Relaxed structures: amorphous Mg0.8Tb0.2O0.67N0.29 on 4H-SiC

The learned potential PET-MAD made the insulator by melting and quenching. DFT then relaxed each cell, the stacks only partly.

A periodic stack with two interfaces, and hydrogen caps where the channel is cut (C120H24Mg48N20O48Si120Tb12), relaxed in r2SCAN:
392
Lattice="9.2284 5.328 0 -9.2284 5.328 0 0 0 45.4988" pbc="T T T"
Si -4.619 2.68 -0.001
Si -1.537 2.674 0.047
Si 0.042 5.317 0.029
Si 3.095 5.312 0.02
Si -1.532 7.948 0.01
Si -4.627 7.971 0.018
Si 1.555 7.964 0.007
Si 6.143 5.3 0.083
C -0.003 1.771 0.617
C 3.062 1.771 0.611
C -4.62 4.432 0.632
C -1.521 4.447 0.624
C 1.559 4.427 0.622
C -3.081 7.086 0.616
C 0.016 7.093 0.628
C 3.092 7.092 0.619
C 6.146 7.102 0.621
C -1.537 9.736 0.63
C 1.566 9.748 0.605
C 4.61 4.417 0.654
Si -3.077 1.778 2.521
Si 0.003 1.777 2.501
Si 3.07 1.774 2.501
Si -7.681 4.436 2.503
Si -4.617 4.44 2.511
Si -1.534 4.443 2.512
Si 1.542 4.432 2.507
Si 4.611 4.431 2.531
Si -3.078 7.099 2.505
Si 0.003 7.102 2.519
Si 3.079 7.104 2.515
Si -1.538 9.76 2.516
C -1.538 0.888 3.142
C 1.538 0.888 3.142
C -6.152 3.552 3.142
C -3.076 3.552 3.142
C 0 3.552 3.142
C 3.076 3.552 3.142
C 6.152 3.552 3.142
C -4.614 6.216 3.142
C -1.538 6.216 3.142
C 1.538 6.216 3.142
C 4.614 6.216 3.142
C 0 8.88 3.142
Si -1.538 0.888 5.036
Si 1.538 0.888 5.036
Si -6.152 3.552 5.036
Si -3.076 3.552 5.036
Si 0 3.552 5.036
Si 3.076 3.552 5.036
Si 6.152 3.552 5.036
Si -4.614 6.216 5.036
Si -1.538 6.216 5.036
Si 1.538 6.216 5.036
Si 4.614 6.216 5.036
Si 0 8.88 5.036
C -3.076 1.776 5.666
C 0 1.776 5.666
C 3.076 1.776 5.666
C -7.69 4.44 5.666
C -4.614 4.44 5.666
C -1.538 4.44 5.666
C 1.538 4.44 5.666
C 4.614 4.44 5.666
C 7.69 4.44 5.666
C -3.076 7.104 5.666
C 0 7.104 5.666
C 3.076 7.104 5.666
Si -3.076 1.776 7.554
Si 0 1.776 7.554
Si 3.076 1.776 7.554
Si -7.69 4.44 7.554
Si -4.614 4.44 7.554
Si -1.538 4.44 7.554
Si 1.538 4.44 7.554
Si 4.614 4.44 7.554
Si 7.69 4.44 7.554
Si -3.076 7.104 7.554
Si 0 7.104 7.554
Si 3.076 7.104 7.554
C 0 0 8.178
C -4.614 2.664 8.178
C -1.538 2.664 8.178
C 1.538 2.664 8.178
C 4.614 2.664 8.178
C -6.152 5.328 8.178
C -3.076 5.328 8.178
C 0 5.328 8.178
C 3.076 5.328 8.178
C 6.152 5.328 8.178
C -1.538 7.992 8.178
C 1.538 7.992 8.178
Si 0 0 10.071
Si -4.614 2.664 10.071
Si -1.538 2.664 10.071
Si 1.538 2.664 10.071
Si 4.614 2.664 10.071
Si -6.152 5.328 10.071
Si -3.076 5.328 10.071
Si 0 5.328 10.071
Si 3.076 5.328 10.071
Si 6.152 5.328 10.071
Si -1.538 7.992 10.071
Si 1.538 7.992 10.071
C -3.076 1.776 10.702
C 0 1.776 10.702
C 3.076 1.776 10.702
C -7.69 4.44 10.702
C -4.614 4.44 10.702
C -1.538 4.44 10.702
C 1.538 4.44 10.702
C 4.614 4.44 10.702
C 7.69 4.44 10.702
C -3.076 7.104 10.702
C 0 7.104 10.702
C 3.076 7.104 10.702
H -3.076 1.776 11.772
H 0 1.776 11.772
H 3.076 1.776 11.772
H -7.69 4.44 11.772
H -4.614 4.44 11.772
H -1.538 4.44 11.772
H 1.538 4.44 11.772
H 4.614 4.44 11.772
H 7.69 4.44 11.772
H -3.076 7.104 11.772
H 0 7.104 11.772
H 3.076 7.104 11.772
H -3.076 1.776 15.632
H 0 1.776 15.632
H 3.076 1.776 15.632
H -7.69 4.44 15.632
H -4.614 4.44 15.632
H -1.538 4.44 15.632
H 1.538 4.44 15.632
H 4.614 4.44 15.632
H 7.69 4.44 15.632
H -3.076 7.104 15.632
H 0 7.104 15.632
H 3.076 7.104 15.632
C -3.076 1.776 16.702
C 0 1.776 16.702
C 3.076 1.776 16.702
C -7.69 4.44 16.702
C -4.614 4.44 16.702
C -1.538 4.44 16.702
C 1.538 4.44 16.702
C 4.614 4.44 16.702
C 7.69 4.44 16.702
C -3.076 7.104 16.702
C 0 7.104 16.702
C 3.076 7.104 16.702
Si 0 0 17.333
Si -4.614 2.664 17.333
Si -1.538 2.664 17.333
Si 1.538 2.664 17.333
Si 4.614 2.664 17.333
Si -6.152 5.328 17.333
Si -3.076 5.328 17.333
Si 0 5.328 17.333
Si 3.076 5.328 17.333
Si 6.152 5.328 17.333
Si -1.538 7.992 17.333
Si 1.538 7.992 17.333
C 0 0 19.227
C -4.614 2.664 19.227
C -1.538 2.664 19.227
C 1.538 2.664 19.227
C 4.614 2.664 19.227
C -6.152 5.328 19.227
C -3.076 5.328 19.227
C 0 5.328 19.227
C 3.076 5.328 19.227
C 6.152 5.328 19.227
C -1.538 7.992 19.227
C 1.538 7.992 19.227
Si -3.076 1.776 19.85
Si 0 1.776 19.85
Si 3.076 1.776 19.85
Si -7.69 4.44 19.85
Si -4.614 4.44 19.85
Si -1.538 4.44 19.85
Si 1.538 4.44 19.85
Si 4.614 4.44 19.85
Si 7.69 4.44 19.85
Si -3.076 7.104 19.85
Si 0 7.104 19.85
Si 3.076 7.104 19.85
C -3.076 1.776 21.738
C 0 1.776 21.738
C 3.076 1.776 21.738
C -7.69 4.44 21.738
C -4.614 4.44 21.738
C -1.538 4.44 21.738
C 1.538 4.44 21.738
C 4.614 4.44 21.738
C 7.69 4.44 21.738
C -3.076 7.104 21.738
C 0 7.104 21.738
C 3.076 7.104 21.738
Si -1.538 0.888 22.369
Si 1.538 0.888 22.369
Si -6.152 3.552 22.369
Si -3.076 3.552 22.369
Si 0 3.552 22.369
Si 3.076 3.552 22.369
Si 6.152 3.552 22.369
Si -4.614 6.216 22.369
Si -1.538 6.216 22.369
Si 1.538 6.216 22.369
Si 4.614 6.216 22.369
Si 0 8.88 22.369
C -1.538 0.888 24.262
C 1.538 0.888 24.262
C -6.152 3.552 24.262
C -3.076 3.552 24.262
C 0 3.552 24.262
C 3.076 3.552 24.262
C 6.152 3.552 24.262
C -4.614 6.216 24.262
C -1.538 6.216 24.262
C 1.538 6.216 24.262
C 4.614 6.216 24.262
C 0 8.88 24.262
Si 0.003 1.775 24.894
Si -7.692 4.448 24.89
Si -4.613 4.444 24.924
Si -1.545 4.449 24.891
Si 1.536 4.445 24.87
Si 4.613 4.44 24.894
Si 7.686 4.443 24.892
Si -6.142 7.098 24.897
Si -3.077 7.094 24.886
Si -0.004 7.101 24.879
Si 3.077 7.107 24.876
Si 6.148 7.1 24.89
C 0.008 1.79 26.796
C -4.618 4.445 26.847
C -7.708 4.46 26.771
C -1.554 4.469 26.774
C 1.528 4.461 26.754
C 4.604 4.451 26.791
C 7.672 4.451 26.8
C -6.122 7.103 26.772
C -3.069 7.091 26.758
C -0.006 7.105 26.765
C 3.065 7.121 26.762
C 6.138 7.096 26.775
Si 1.592 2.686 27.316
Si 1.523 8.022 27.336
Si -1.57 2.699 27.401
Si -0.016 5.328 27.388
Si 3.056 5.348 27.352
Si 6.13 5.331 27.42
Si 9.219 5.329 27.396
Si -4.569 7.985 27.439
Si -1.556 7.986 27.359
Si 4.608 7.982 27.403
Si -6.182 5.339 27.518
Si -3.079 5.346 27.465
O 1.669 2.76 28.969
O 3.005 5.389 29.025
O -1.531 7.973 28.999
O 1.501 8.021 28.98
O -0.073 0.045 29.088
N -1.603 2.746 29.065
O 6.077 5.319 29.122
O 0.007 5.35 29.064
O 4.57 7.872 29.067
N -4.422 7.989 29.126
N -6.266 5.343 29.201
O -3.053 5.379 29.169
Mg 0.067 1.935 29.634
Mg 3.186 1.86 29.945
Mg 4.417 4.404 29.925
Mg 0.072 7.172 29.93
Mg -3.023 1.807 30.023
Mg 2.884 7.122 29.994
Mg -4.742 4.338 30.153
Mg 1.578 4.371 30.212
Mg 7.691 4.603 30.25
Tb -1.469 4.322 30.558
Tb -3.012 7.25 30.596
Tb 1.446 9.805 30.672
O 0.202 3.166 31.197
O 3.135 8.574 31.247
O 1.421 6.182 31.292
N -0.577 8.472 31.414
O -3.286 3.321 31.477
N 3.268 3.638 31.484
O 7.238 6.157 31.515
O -4.624 6.06 31.639
Mg -0.266 1.701 32.371
N -7.768 5.987 32.407
Mg 2.462 5.134 32.647
Mg -3.605 4.827 32.771
Tb 3.208 1.958 32.92
Tb 0.028 7.025 33.014
Mg 3.256 8.274 33.049
N -1.887 5.771 33.138
Tb 6.028 7.05 33.188
O 3.828 6.313 33.585
O -1.284 2.38 33.862
O 0.958 4.977 33.904
O -4.436 3.628 34.034
Mg -8.216 4.899 33.996
Mg -0.873 4.268 34.192
O -2.998 8.843 34.22
O 1.703 8.332 34.261
Mg -2.594 6.985 34.746
O 3.046 2.772 35.009
Tb 4.666 4.533 35.218
Mg 3.027 7.066 35.23
Mg 1.513 3.87 35.438
Mg -1.665 9.618 35.542
Mg -1.125 1.736 35.732
N -8.997 5.349 35.804
Mg -4.606 4.296 35.851
N 6.257 6.035 36.083
N -0.989 7.639 36.095
O -3.935 6.097 36.16
N -0.425 3.703 36.291
O 2.368 5.507 36.252
Tb 1.069 8.783 36.627
Mg -5.469 7.322 36.717
N 3.546 8.215 36.859
O 5.058 3.404 36.993
Tb 0.056 5.842 36.959
Mg -2.666 7.234 37.503
Mg 5.442 7.388 37.538
Mg 0.753 0.814 37.668
Mg 2.975 6.446 37.825
Mg -1.314 3.72 38.132
O 2.52 1.575 38.22
Mg 5.981 4.713 38.173
O -1.506 5.726 38.568
O 1.289 9.567 38.624
O -0.922 0.722 38.718
O 1.302 6.437 38.779
O 4.499 5.98 38.898
O -2.805 8.351 39.101
N -2.991 3.165 39.188
Tb -5.926 5.027 39.599
O 0.048 3.419 39.668
Mg -1.423 2.056 40.009
Mg 1.801 2.496 39.962
Mg 0.057 10.262 39.962
Mg -2.753 5.061 40.083
Mg 0.207 5.328 40.121
Mg 1.526 7.825 40.178
Mg 4.816 7.524 40.265
Mg -4.384 7.937 40.355
Mg 3.338 5.297 40.489
Mg -1.68 7.669 40.474
O -7.633 6.016 40.9
N -4.383 5.962 40.977
N 3.225 8.62 41.114
N 3.145 3.463 41.195
N -0.063 8.649 41.228
O -1.292 5.807 41.388
O 1.622 6.044 41.472
O -1.547 1.239 41.707
O 4.694 6.167 41.7
O -3.133 8.541 41.711
Tb -7.606 4.407 42.544
Mg -4.622 4.526 42.648
Tb 7.634 4.463 42.573
Mg 3.063 1.903 42.666
Mg 0.073 6.992 42.71
Mg 3.168 7.047 42.738
Mg 4.624 4.352 42.75
Mg 1.741 4.456 42.798
Mg -3.178 6.994 42.886
Mg -0.103 1.752 43.022
Mg 6.101 7.005 42.963
Mg -1.475 4.584 43.055
N 1.501 2.688 43.688
O -4.631 2.694 43.821
N -3.132 5.248 43.765
O -6.054 5.394 43.802
O -1.494 7.844 43.85
O 1.597 7.854 43.831
N 0.033 10.594 43.817
O -1.609 2.734 43.868
O 4.574 2.656 43.86
O 0.121 5.333 43.852
O 3.158 5.327 43.863
O 6.045 5.295 43.932
Si 1.527 2.658 45.387
Si -3.092 5.299 45.439
Si -6.129 5.341 45.488
Si 0.012 10.634 45.488

A periodic stack with two interfaces, and hydrogen caps where the channel is cut (C120H24Mg48N20O48Si120Tb12), relaxed in r2SCAN:
392
Lattice="9.2284 5.328 0 -9.2284 5.328 0 0 0 46.4146" pbc="T T T"
Si 1.496 2.672 0.038
Si -3.104 5.301 0.04
Si 6.141 5.3 0.007
Si -6.179 5.354 0.003
Si -0.049 5.365 0.003
Si 1.517 8.048 -0.004
Si 4.584 7.975 0.023
Si -0.005 0.02 0.05
C -0.035 1.792 0.633
C 3.063 1.795 0.611
C -4.651 4.436 0.622
C 1.487 4.445 0.626
C 4.586 4.43 0.588
C -1.567 4.457 0.646
C 7.684 4.452 0.643
C -3.083 7.102 0.597
C -0.012 7.137 0.611
C 3.04 7.088 0.585
C 6.122 7.088 0.615
C -7.696 4.474 0.657
Si -0.009 1.781 2.513
Si 3.075 1.779 2.513
Si -7.688 4.446 2.527
Si -4.622 4.437 2.518
Si -1.541 4.441 2.516
Si 1.529 4.442 2.508
Si 4.606 4.439 2.494
Si 7.69 4.442 2.522
Si -3.074 7.104 2.505
Si -0.002 7.109 2.505
Si 3.07 7.095 2.492
Si 6.148 7.098 2.504
C -1.538 0.888 3.142
C 1.538 0.888 3.142
C -6.152 3.552 3.142
C -3.076 3.552 3.142
C 0 3.552 3.142
C 3.076 3.552 3.142
C 6.152 3.552 3.142
C -4.614 6.216 3.142
C -1.538 6.216 3.142
C 1.538 6.216 3.142
C 4.614 6.216 3.142
C 0 8.88 3.142
Si -1.538 0.888 5.036
Si 1.538 0.888 5.036
Si -6.152 3.552 5.036
Si -3.076 3.552 5.036
Si 0 3.552 5.036
Si 3.076 3.552 5.036
Si 6.152 3.552 5.036
Si -4.614 6.216 5.036
Si -1.538 6.216 5.036
Si 1.538 6.216 5.036
Si 4.614 6.216 5.036
Si 0 8.88 5.036
C -3.076 1.776 5.666
C 0 1.776 5.666
C 3.076 1.776 5.666
C -7.69 4.44 5.666
C -4.614 4.44 5.666
C -1.538 4.44 5.666
C 1.538 4.44 5.666
C 4.614 4.44 5.666
C 7.69 4.44 5.666
C -3.076 7.104 5.666
C 0 7.104 5.666
C 3.076 7.104 5.666
Si -3.076 1.776 7.554
Si 0 1.776 7.554
Si 3.076 1.776 7.554
Si -7.69 4.44 7.554
Si -4.614 4.44 7.554
Si -1.538 4.44 7.554
Si 1.538 4.44 7.554
Si 4.614 4.44 7.554
Si 7.69 4.44 7.554
Si -3.076 7.104 7.554
Si 0 7.104 7.554
Si 3.076 7.104 7.554
C 0 0 8.178
C -4.614 2.664 8.178
C -1.538 2.664 8.178
C 1.538 2.664 8.178
C 4.614 2.664 8.178
C -6.152 5.328 8.178
C -3.076 5.328 8.178
C 0 5.328 8.178
C 3.076 5.328 8.178
C 6.152 5.328 8.178
C -1.538 7.992 8.178
C 1.538 7.992 8.178
Si 0 0 10.071
Si -4.614 2.664 10.071
Si -1.538 2.664 10.071
Si 1.538 2.664 10.071
Si 4.614 2.664 10.071
Si -6.152 5.328 10.071
Si -3.076 5.328 10.071
Si 0 5.328 10.071
Si 3.076 5.328 10.071
Si 6.152 5.328 10.071
Si -1.538 7.992 10.071
Si 1.538 7.992 10.071
C -3.076 1.776 10.702
C 0 1.776 10.702
C 3.076 1.776 10.702
C -7.69 4.44 10.702
C -4.614 4.44 10.702
C -1.538 4.44 10.702
C 1.538 4.44 10.702
C 4.614 4.44 10.702
C 7.69 4.44 10.702
C -3.076 7.104 10.702
C 0 7.104 10.702
C 3.076 7.104 10.702
H -3.076 1.776 11.772
H 0 1.776 11.772
H 3.076 1.776 11.772
H -7.69 4.44 11.772
H -4.614 4.44 11.772
H -1.538 4.44 11.772
H 1.538 4.44 11.772
H 4.614 4.44 11.772
H 7.69 4.44 11.772
H -3.076 7.104 11.772
H 0 7.104 11.772
H 3.076 7.104 11.772
H -3.076 1.776 15.632
H 0 1.776 15.632
H 3.076 1.776 15.632
H -7.69 4.44 15.632
H -4.614 4.44 15.632
H -1.538 4.44 15.632
H 1.538 4.44 15.632
H 4.614 4.44 15.632
H 7.69 4.44 15.632
H -3.076 7.104 15.632
H 0 7.104 15.632
H 3.076 7.104 15.632
C -3.076 1.776 16.702
C 0 1.776 16.702
C 3.076 1.776 16.702
C -7.69 4.44 16.702
C -4.614 4.44 16.702
C -1.538 4.44 16.702
C 1.538 4.44 16.702
C 4.614 4.44 16.702
C 7.69 4.44 16.702
C -3.076 7.104 16.702
C 0 7.104 16.702
C 3.076 7.104 16.702
Si 0 0 17.333
Si -4.614 2.664 17.333
Si -1.538 2.664 17.333
Si 1.538 2.664 17.333
Si 4.614 2.664 17.333
Si -6.152 5.328 17.333
Si -3.076 5.328 17.333
Si 0 5.328 17.333
Si 3.076 5.328 17.333
Si 6.152 5.328 17.333
Si -1.538 7.992 17.333
Si 1.538 7.992 17.333
C 0 0 19.227
C -4.614 2.664 19.227
C -1.538 2.664 19.227
C 1.538 2.664 19.227
C 4.614 2.664 19.227
C -6.152 5.328 19.227
C -3.076 5.328 19.227
C 0 5.328 19.227
C 3.076 5.328 19.227
C 6.152 5.328 19.227
C -1.538 7.992 19.227
C 1.538 7.992 19.227
Si -3.076 1.776 19.85
Si 0 1.776 19.85
Si 3.076 1.776 19.85
Si -7.69 4.44 19.85
Si -4.614 4.44 19.85
Si -1.538 4.44 19.85
Si 1.538 4.44 19.85
Si 4.614 4.44 19.85
Si 7.69 4.44 19.85
Si -3.076 7.104 19.85
Si 0 7.104 19.85
Si 3.076 7.104 19.85
C -3.076 1.776 21.738
C 0 1.776 21.738
C 3.076 1.776 21.738
C -7.69 4.44 21.738
C -4.614 4.44 21.738
C -1.538 4.44 21.738
C 1.538 4.44 21.738
C 4.614 4.44 21.738
C 7.69 4.44 21.738
C -3.076 7.104 21.738
C 0 7.104 21.738
C 3.076 7.104 21.738
Si -1.538 0.888 22.369
Si 1.538 0.888 22.369
Si -6.152 3.552 22.369
Si -3.076 3.552 22.369
Si 0 3.552 22.369
Si 3.076 3.552 22.369
Si 6.152 3.552 22.369
Si -4.614 6.216 22.369
Si -1.538 6.216 22.369
Si 1.538 6.216 22.369
Si 4.614 6.216 22.369
Si 0 8.88 22.369
C -1.538 0.888 24.262
C 1.538 0.888 24.262
C -6.152 3.552 24.262
C -3.076 3.552 24.262
C 0 3.552 24.262
C 3.076 3.552 24.262
C 6.152 3.552 24.262
C -4.614 6.216 24.262
C -1.538 6.216 24.262
C 1.538 6.216 24.262
C 4.614 6.216 24.262
C 0 8.88 24.262
Si -7.686 4.447 24.849
Si -3.069 1.776 24.91
Si 0.001 1.777 24.893
Si -4.607 4.441 24.891
Si -1.53 4.439 24.893
Si 1.542 4.433 24.915
Si 4.623 4.435 24.941
Si 7.684 4.438 24.915
Si -6.146 7.1 24.889
Si -3.077 7.102 24.903
Si -0.006 7.095 24.862
Si 3.089 7.097 24.854
C -3.057 1.788 26.806
C 0.03 1.775 26.764
C -7.659 4.44 26.755
C -4.596 4.428 26.774
C -1.506 4.443 26.78
C 1.561 4.431 26.819
C -6.131 7.08 26.77
C -3.062 7.072 26.778
C 0.016 7.078 26.787
C 3.105 7.097 26.777
C -1.518 9.748 26.776
C 4.645 4.434 26.866
Si 1.552 7.987 27.025
Si 1.581 2.635 27.4
Si -4.6 2.672 27.413
Si -1.488 2.667 27.38
Si -6.115 5.315 27.408
Si -3.053 5.295 27.409
Si 0.024 5.308 27.448
Si -4.589 7.945 27.41
Si 0.008 10.642 27.434
Si 3.091 5.334 27.504
Si 6.237 5.343 27.518
Si -1.536 7.975 27.484
O -1.419 2.729 29.045
O -6.092 5.277 29.049
O 1.666 2.59 29.061
O -4.644 2.693 29.07
O -3.06 5.152 29.058
N -9.091 5.321 29.075
O -0.017 5.292 29.12
O -4.614 7.795 29.069
N -1.517 7.825 29.132
N 3.055 5.482 29.186
N 6.369 5.459 29.222
Mg -3.037 1.999 29.904
Mg 0.137 1.72 29.959
Mg -1.285 9.604 30.006
Mg -2.992 6.88 30.072
Mg -4.67 4.385 30.238
Mg -1.527 4.391 30.207
Tb 4.793 4.386 30.227
Mg -7.675 4.552 30.171
Mg -6.029 6.858 30.337
Tb 1.598 4.409 30.45
Mg -0.135 7.064 30.425
Mg 3.246 7.028 30.545
O 2.988 8.818 31.151
O -4.373 6.14 31.319
O -2.939 3.423 31.417
N 0.054 8.878 31.444
O -0.032 3.054 31.466
O -1.483 6.021 31.548
O -7.465 5.976 31.581
O 3.108 3.121 31.686
O 1.458 6.212 31.702
O -3.019 8.907 31.827
O 4.336 5.941 31.858
Mg -3.073 5.231 32.525
Mg 1.506 2.259 32.593
Mg -4.431 7.713 32.699
Mg -1.352 8.196 32.681
Tb 1.669 9.22 32.801
Tb -1.646 2.498 33.044
Mg 5.616 5.117 33.061
Mg -0.001 5.752 33.067
Mg 2.815 5.966 33.225
O -1.505 4.429 34.02
O 0.363 1.904 34.149
O -3.781 6.321 34.059
O 2.846 7.772 34.237
O 5.141 3.706 34.319
N -0.459 7.372 34.292
N 6.151 6.615 34.461
N 1.652 4.945 34.613
Mg -1.982 6.258 34.974
Mg 0.135 3.787 35.091
Mg 4.568 7.878 35.109
Mg 1.268 6.936 35.326
Mg 5.758 4.977 35.717
Tb -4.547 7.479 35.835
Tb 0.81 1.143 36.204
Mg -2.242 1.958 36.215
Mg 2.498 4.744 36.721
N -0.543 2.883 36.806
O -2.843 6.338 36.84
O 4.406 4.12 36.853
O -6.312 6.566 36.88
N -3.848 3.112 37.086
N 1.914 6.696 37.25
O 0.451 9.97 37.242
Mg -2.045 4.46 37.429
O 6.802 5.645 37.427
Tb -5.154 4.951 38.046
Mg 3.678 7.205 38.045
Mg 1.302 8.429 38.068
Mg 5.334 4.613 38.455
Mg -1.758 7.1 38.477
Mg -3.011 1.955 38.668
Mg 0.885 5.716 38.723
Mg -0.087 3.197 38.813
Mg 2.506 2.048 38.966
N 1.959 3.979 38.961
Tb 8.454 4.971 38.995
N -1.065 5.244 39.062
O 2.969 8.767 39.143
O -0.162 8.111 39.302
O -2.824 8.592 39.369
N 4.669 6.218 39.525
O 0.945 0.916 39.68
N -5.266 6.194 39.79
N -1.614 2.301 40.017
Tb 3.243 4.884 40.811
Mg -1.519 4.338 40.882
Tb -3.816 7.309 40.918
Mg 3.647 7.81 40.856
Mg -6.79 5.358 40.982
Mg 6.307 6.453 41.201
Mg -0.029 1.778 41.336
O 1.888 6.519 41.408
Tb -0.218 7.245 41.416
N -2.259 6.091 42.131
O 4.031 3.185 42.173
O -5.985 3.922 42.278
O -0.085 3.714 42.354
N 4.687 6.317 42.373
O 0.024 9.043 42.377
O 1.549 1.051 42.498
O 7.748 6.168 42.531
Tb 2.879 7.056 43.513
Mg -7.751 4.57 43.576
Mg 2.961 1.903 43.676
Mg -1.523 4.518 43.729
Mg 4.587 4.477 43.711
Mg -1.305 9.815 43.681
Mg -4.75 4.396 43.836
Mg 6.153 6.93 43.836
Mg -0.119 1.763 43.861
Mg 1.183 4.332 43.857
Mg -2.878 6.986 43.957
N 2.907 5.156 44.612
N -1.652 2.741 44.679
O -6.157 5.426 44.739
O -4.576 7.91 44.704
O 1.477 2.631 44.785
O 6.172 5.185 44.757
O -3.179 5.263 44.776
O -9.18 5.354 44.819
O -0.121 5.398 44.778
O 4.58 8.003 44.766
O -1.6 8.131 44.76
O 1.557 8.257 44.795
Si -1.589 2.693 46.347
Si 3.009 5.285 46.317
Si -4.621 7.985 46.389
Si -1.537 8.028 46.397
